Relaxed structures: I4/mmm Bi2O2Te(103) on R-3m KBiS2(10-14)

2 cells of Bi2O2Te(103) on 2 of KBiS2(10-14), with [010] along [1-210]; the film is strained by +3.2% and +0.4% in the plane and −1.6% along its normal. The learned potential PET-MAD placed the film on the substrate, for up to three pairs of terminations. DFT then relaxed up to 6 Å on each side of the interface, with the rest of the substrate held and the rest of the film rigid, and the same atoms of each slab alone.

The interface (46 Bi, 14 K, 32 O, 28 S and 16 Te atoms), relaxed in r2SCAN+rVV10:
136
Lattice="4.1079 0 0 0 17.5032 0 0 0 56" pbc="T T F"
K 0.004 5.927 7.163
K 0.004 14.679 7.163
S 2.053 8.368 7.266
S 2.053 17.12 7.266
Bi 4.105 1.424 7.458
S 2.055 3.549 7.513
Bi 4.105 10.175 7.458
S 2.055 12.301 7.513
S 0.002 1.493 10.065
S 0.002 10.245 10.065
Bi 2.055 3.572 10.187
Bi 2.055 12.323 10.187
K 2.058 7.834 10.319
K 2.058 16.585 10.319
S 0.002 5.46 10.408
S 0.002 14.211 10.408
S 2.054 3.449 13.166
S 2.054 12.2 13.166
K 0 1.039 13.309
Bi 0 5.415 13.309
K 0 9.791 13.309
Bi 0 14.166 13.309
S 2.054 7.381 13.452
S 2.054 16.132 13.452
S 0 5.377 16.156
S 0 14.128 16.156
K 2.054 2.967 16.299
Bi 2.054 7.343 16.299
K 2.054 11.719 16.299
Bi 2.054 16.095 16.299
S 0 0.557 16.442
S 0 9.309 16.442
S 2.054 7.305 19.146
S 2.054 16.057 19.146
Bi 0 0.519 19.289
K 0 4.895 19.289
Bi 0 9.271 19.289
K 0 13.647 19.289
S 2.054 2.486 19.432
S 2.054 11.237 19.432
S 0.048 0.515 22.145
S 4.065 9.267 22.143
Bi 2.152 2.471 22.264
K 2.085 6.858 22.322
Bi 1.959 11.224 22.262
K 2.028 15.61 22.325
S 0.095 4.446 22.413
S 4.019 13.197 22.409
S 2.185 2.449 25.096
S 1.929 11.203 25.1
Bi 0.373 4.386 25.226
Bi 3.747 13.137 25.225
K 4.104 0.097 25.288
K 0.009 8.848 25.282
S 2.154 6.388 25.506
S 1.961 15.137 25.512
O 0.791 4.204 27.61
O 3.344 12.954 27.608
Bi 1.046 6.521 28.202
Bi 3.091 15.271 28.203
Te 1.217 0.297 28.449
Te 2.921 9.049 28.449
Bi 2.598 3.371 28.479
Bi 1.535 12.122 28.475
O 2.854 5.525 29.052
O 1.284 14.275 29.052
O 0.942 6.85 30.565
O 3.196 15.6 30.563
Bi 3.189 0.307 31.026
Bi 0.956 9.059 31.026
Te 1.054 3.184 31.11
Te 3.079 11.935 31.109
Bi 2.963 6.025 31.339
Bi 1.179 14.775 31.339
O 3.025 8.227 31.931
O 1.113 16.978 31.931
O 3.096 0.805 33.37
O 1.042 9.556 33.37
Bi 3.097 3.041 33.914
Bi 1.043 11.792 33.914
Te 1.041 5.861 34.063
Te 3.095 14.612 34.063
Bi 3.098 8.734 34.204
Bi 1.044 17.485 34.204
O 1.041 2.196 34.756
O 3.095 10.947 34.756
O 3.096 3.543 36.222
O 1.042 12.294 36.222
Bi 3.097 5.779 36.766
Bi 1.043 14.53 36.766
Te 1.041 8.599 36.915
Te 3.095 17.351 36.915
Bi 1.044 2.72 37.056
Bi 3.098 11.472 37.056
O 1.041 4.934 37.608
O 3.095 13.686 37.608
O 3.096 6.281 39.074
O 1.042 15.033 39.074
Bi 3.097 8.517 39.618
Bi 1.043 17.268 39.618
Te 3.095 2.585 39.767
Te 1.041 11.337 39.767
Bi 1.044 5.458 39.908
Bi 3.098 14.21 39.908
O 1.041 7.672 40.46
O 3.095 16.424 40.46
O 1.042 0.267 41.926
O 3.096 9.019 41.926
Bi 1.043 2.503 42.47
Bi 3.097 11.255 42.47
Te 3.095 5.323 42.62
Te 1.041 14.075 42.62
Bi 1.044 8.196 42.761
Bi 3.098 16.948 42.761
O 3.095 1.659 43.312
O 1.041 10.41 43.312
O 1.05 3.044 44.742
O 3.104 11.795 44.742
Bi 0.977 5.207 45.225
Bi 3.031 13.959 45.225
Te 3.245 8.079 45.485
Te 1.191 16.831 45.485
Bi 2.978 2.158 45.75
Bi 0.924 10.91 45.75
O 3.069 4.449 46.147
O 1.015 13.201 46.147
O 0.992 5.663 47.586
O 3.046 14.415 47.586
Bi 0.736 7.863 48.086
Bi 2.79 16.614 48.086
Te 1.051 2.104 48.227
Te 3.105 10.856 48.227
Bi 3.012 4.858 48.332
Bi 0.958 13.61 48.332
O 3.039 6.994 48.854
O 0.985 15.745 48.854

The strained slab of I4/mmm Bi2O2Te(103) alone (32 Bi, 32 O and 16 Te atoms), relaxed in r2SCAN+rVV10:
80
Lattice="4.1079 0 0 0 17.5032 0 0 0 34.56" pbc="T T F"
O 1.096 4.268 6.732
O 3.043 13.019 6.733
Bi 1.127 6.418 7.283
Bi 3.012 15.169 7.283
Te 0.954 0.333 7.365
Te 3.188 9.084 7.366
Bi 3.424 3.402 7.507
Bi 0.714 12.152 7.508
O 3.166 5.576 8.042
O 0.973 14.326 8.042
O 1.082 6.786 9.467
O 3.057 15.537 9.467
Bi 3.162 0.336 9.879
Bi 0.983 9.088 9.88
Te 0.864 3.143 10.111
Te 3.273 11.895 10.111
Bi 3.159 6.039 10.379
Bi 0.982 14.79 10.378
O 3.16 8.197 10.867
O 0.98 16.947 10.867
O 3.096 0.826 12.314
O 1.043 9.578 12.314
Bi 3.097 3.062 12.858
Bi 1.043 11.814 12.858
Te 1.042 5.882 13.007
Te 3.095 14.634 13.007
Bi 1.044 0.003 13.148
Bi 3.098 8.755 13.148
O 1.041 2.217 13.7
O 3.095 10.969 13.7
O 3.096 3.564 15.166
O 1.043 12.316 15.166
Bi 3.097 5.8 15.71
Bi 1.043 14.552 15.71
Te 1.042 8.62 15.859
Te 3.095 17.372 15.859
Bi 1.044 2.741 16
Bi 3.098 11.493 16
O 1.041 4.955 16.552
O 3.095 13.707 16.552
O 3.096 6.302 18.018
O 1.043 15.054 18.018
Bi 3.097 8.538 18.562
Bi 1.043 17.29 18.562
Te 3.095 2.607 18.712
Te 1.042 11.358 18.712
Bi 1.044 5.48 18.853
Bi 3.098 14.231 18.853
O 1.041 7.693 19.404
O 3.095 16.445 19.404
O 1.043 0.289 20.87
O 3.096 9.04 20.87
Bi 1.043 2.525 21.414
Bi 3.097 11.276 21.414
Te 3.095 5.345 21.564
Te 1.042 14.096 21.564
Bi 1.044 8.218 21.705
Bi 3.098 16.969 21.705
O 3.095 1.68 22.256
O 1.041 10.431 22.256
O 1.051 3.065 23.686
O 3.105 11.817 23.686
Bi 0.977 5.228 24.169
Bi 3.031 13.98 24.169
Te 3.245 8.1 24.429
Te 1.191 16.852 24.429
Bi 2.978 2.18 24.695
Bi 0.924 10.931 24.695
O 3.069 4.471 25.092
O 1.015 13.222 25.092
O 0.992 5.684 26.53
O 3.046 14.436 26.53
Bi 0.737 7.884 27.03
Bi 2.79 16.636 27.03
Te 1.051 2.126 27.171
Te 3.105 10.877 27.171
Bi 3.012 4.879 27.277
Bi 0.958 13.631 27.277
O 3.039 7.015 27.798
O 0.985 15.767 27.798
